Relaxed surfaces of HfCa2O4 (Pbca)

Miller indices refer to the conventional cell with roughly a = 5.6 Å, b = 5.8 Å, c = 11.9 Å. A slab's termination, or an adsorbate's site, needn't be the most stable one. Unless it was free, the lattice is the bulk crystal's, which may come from another functional.

A (001) slab (8 Ca, 4 Hf and 16 O atoms), relaxed in r2SCAN:
28
Lattice="5.6393 0 0 0 5.7657 0 0 0 24.9179" pbc="T T F"
O 0.533 0.29 7.533
O 2.287 3.172 7.533
Ca 0.172 2.531 7.707
Ca 2.647 5.414 7.707
O 3.884 1.102 9.087
O 4.575 3.984 9.087
Hf 2.836 2.871 9.473
Hf 5.623 5.754 9.473
O 1.076 1.777 9.858
O 1.744 4.66 9.858
Ca 2.883 0.318 11.335
Ca 5.576 3.201 11.335
O 3.351 2.642 11.482
O 5.107 5.525 11.482
O 0.532 2.642 13.436
O 2.288 5.525 13.436
Ca 0.064 0.318 13.583
Ca 2.756 3.201 13.583
O 3.896 1.777 15.06
O 4.563 4.66 15.06
Hf 0.017 2.871 15.445
Hf 2.803 5.754 15.445
O 1.065 1.102 15.831
O 1.755 3.984 15.831
Ca 2.992 2.531 17.211
Ca 5.467 5.414 17.211
O 3.352 0.29 17.385
O 5.106 3.172 17.385

A (100) slab (16 Ca, 8 Hf and 32 O atoms), relaxed in r2SCAN:
56
Lattice="5.7657 0 0 0 11.8421 0 0 0 25.7017" pbc="T T F"
O 4.862 5.843 7.721
O 3.787 11.764 7.721
O 0.383 1.876 8.014
O 2.5 7.797 8.014
Ca 2.61 1.76 8.313
Ca 0.272 7.681 8.313
Ca 0.258 4.098 8.622
Ca 2.625 10.019 8.622
Hf 5.498 0.094 8.653
Hf 3.15 6.015 8.653
O 2.66 4.014 8.818
O 0.223 9.935 8.818
O 1.686 0.228 9.772
O 1.197 6.149 9.772
O 4.657 0.411 10.418
O 3.991 6.332 10.418
O 5.463 3.899 10.835
O 3.185 9.82 10.835
Ca 3.143 4.086 11.244
Ca 5.505 10.007 11.244
Hf 0.049 5.869 11.425
Hf 2.834 11.79 11.425
Ca 0.289 1.845 11.564
Ca 2.593 7.766 11.564
O 2.619 1.98 11.918
O 0.264 7.901 11.918
O 1.735 5.46 12.563
O 1.148 11.381 12.563
O 4.617 5.46 13.139
O 4.031 11.381 13.139
O 5.502 1.98 13.784
O 3.147 7.901 13.784
Ca 3.172 1.845 14.138
Ca 5.476 7.766 14.138
Hf 2.932 5.869 14.276
Hf 5.717 11.79 14.276
Ca 0.261 4.086 14.457
Ca 2.622 10.007 14.457
O 2.58 3.899 14.867
O 0.302 9.82 14.867
O 1.774 0.411 15.283
O 1.108 6.332 15.283
O 4.569 0.228 15.93
O 4.08 6.149 15.93
O 5.543 4.014 16.883
O 3.106 9.935 16.883
Hf 2.615 0.094 17.049
Hf 0.268 6.015 17.049
Ca 3.14 4.098 17.08
Ca 5.508 10.019 17.08
Ca 5.493 1.76 17.389
Ca 3.155 7.681 17.389
O 3.266 1.876 17.687
O 5.383 7.797 17.687
O 1.979 5.843 17.98
O 0.904 11.764 17.98

A (010) slab (16 Ca, 8 Hf and 32 O atoms), relaxed in r2SCAN:
56
Lattice="5.6393 0 0 0 11.8421 0 0 0 25.9616" pbc="T T F"
O 3.791 6.092 7.744
O 0.972 11.672 7.744
O 0.543 7.872 8.453
O 3.362 9.891 8.453
Ca 0.177 1.781 8.571
Ca 2.997 4.141 8.571
Hf 5.465 6.054 8.731
Hf 2.645 11.709 8.731
O 2.471 1.974 8.842
O 5.291 3.948 8.842
Ca 2.706 7.782 8.828
Ca 5.526 9.981 8.828
O 4.522 0.366 9.804
O 1.702 5.555 9.804
O 4.567 6.325 10.471
O 1.747 11.439 10.471
Ca 2.796 1.8 11.214
Ca 5.616 4.121 11.214
O 2.285 7.925 11.332
O 5.105 9.838 11.332
Hf 2.774 5.953 11.522
Hf 5.594 11.81 11.522
O 0.539 1.984 11.676
O 3.358 3.937 11.676
Ca 0.073 7.771 11.909
Ca 2.892 9.992 11.909
O 3.943 0.386 12.696
O 1.124 5.535 12.696
O 3.943 6.307 13.266
O 1.124 11.456 13.266
Ca 0.073 1.85 14.053
Ca 2.892 4.071 14.053
O 0.539 7.905 14.285
O 3.358 9.858 14.285
Hf 2.774 0.032 14.44
Hf 5.594 5.889 14.44
O 2.285 2.004 14.63
O 5.105 3.917 14.63
Ca 2.796 7.721 14.748
Ca 5.616 10.042 14.748
O 4.567 0.403 15.491
O 1.747 5.518 15.491
O 4.522 6.287 16.158
O 1.702 11.476 16.158
Ca 2.706 1.861 17.133
Ca 5.526 4.06 17.133
O 2.471 7.895 17.119
O 5.291 9.869 17.119
Hf 5.465 0.133 17.231
Hf 2.645 5.788 17.231
Ca 0.177 7.702 17.391
Ca 2.997 10.062 17.391
O 0.543 1.951 17.509
O 3.362 3.97 17.509
O 3.791 0.17 18.218
O 0.972 5.751 18.218

A (110) slab (24 Ca, 12 Hf and 48 O atoms), relaxed in r2SCAN with the first 28 atoms held:
84
Lattice="8.065 0 0 0 11.8421 0 0 0 26.2024" pbc="T T F"
O 6.477 3.933 11.542
O 0.221 6.319 11.674
Ca 6.088 10.009 11.828
O 2.787 7.909 11.876
Ca 1.971 10.009 11.915
O 0.643 0.398 12.086
Hf 2.24 5.921 12.093
Hf 6.272 5.921 12.093
O 3.836 11.444 12.1
Ca 2.509 1.833 12.272
O 1.693 3.933 12.311
Ca 6.457 1.833 12.358
O 4.258 5.523 12.513
O 6.067 7.909 12.645
O 4.506 1.988 13.557
O 6.315 11.444 13.69
Ca 4.116 7.754 13.844
Ca 8.064 7.754 13.931
O 0.815 9.854 13.892
Hf 0.268 0 14.109
Hf 4.301 0 14.109
O 6.736 5.523 14.102
O 1.865 6.319 14.116
O 7.786 1.988 14.326
Ca 0.537 4.088 14.288
Ca 4.485 4.088 14.374
O 2.286 0.398 14.529
O 4.096 9.854 14.661
O 2.446 3.92 7.743
O 4.229 6.325 7.747
O 6.706 7.993 7.959
Ca 6.01 10.088 8.032
O 4.597 0.329 8.062
Ca 1.519 9.975 8.07
O 7.818 11.415 8.064
Hf 2.278 5.8 8.155
Hf 6.176 6.019 8.157
Ca 6.419 1.769 8.257
Ca 2.446 1.879 8.352
O 0.22 5.749 8.44
O 6.07 3.975 8.466
O 2.04 7.957 8.571
O 0.408 1.978 9.421
O 2.194 11.451 9.622
Ca 0.083 7.699 9.795
Ca 3.957 7.782 9.869
O 4.781 9.861 9.893
Hf 4.21 0 10.031
Hf 0.172 0.058 10.067
Ca 0.208 4.102 10.132
O 2.667 5.571 10.082
O 5.831 6.329 10.087
Ca 4.528 4.08 10.175
O 3.683 1.997 10.285
O 6.24 0.44 10.465
O 0.02 9.861 10.507
O 2.488 3.94 15.695
O 4.333 6.361 15.737
O 6.89 7.918 15.918
Ca 6.045 10.001 16.027
O 4.741 0.408 16.115
Hf 2.335 5.979 16.135
Ca 2.299 10.023 16.071
O 7.906 11.492 16.121
Hf 6.363 5.921 16.171
Ca 6.616 1.861 16.334
O 5.792 3.94 16.309
Ca 2.425 1.778 16.407
O 0.314 5.53 16.58
O 2.1 7.899 16.781
O 0.468 2.036 17.631
O 4.503 9.896 17.736
O 2.288 11.67 17.762
Ca 4.154 7.69 17.945
Ca 0.061 7.8 17.85
Hf 4.397 0.098 18.046
Hf 0.23 11.721 18.048
Ca 0.989 4.054 18.133
O 2.754 5.494 18.138
O 5.976 6.251 18.141
O 3.866 2.072 18.243
Ca 4.562 4.167 18.171
O 6.343 0.404 18.455
O 0.062 9.841 18.46
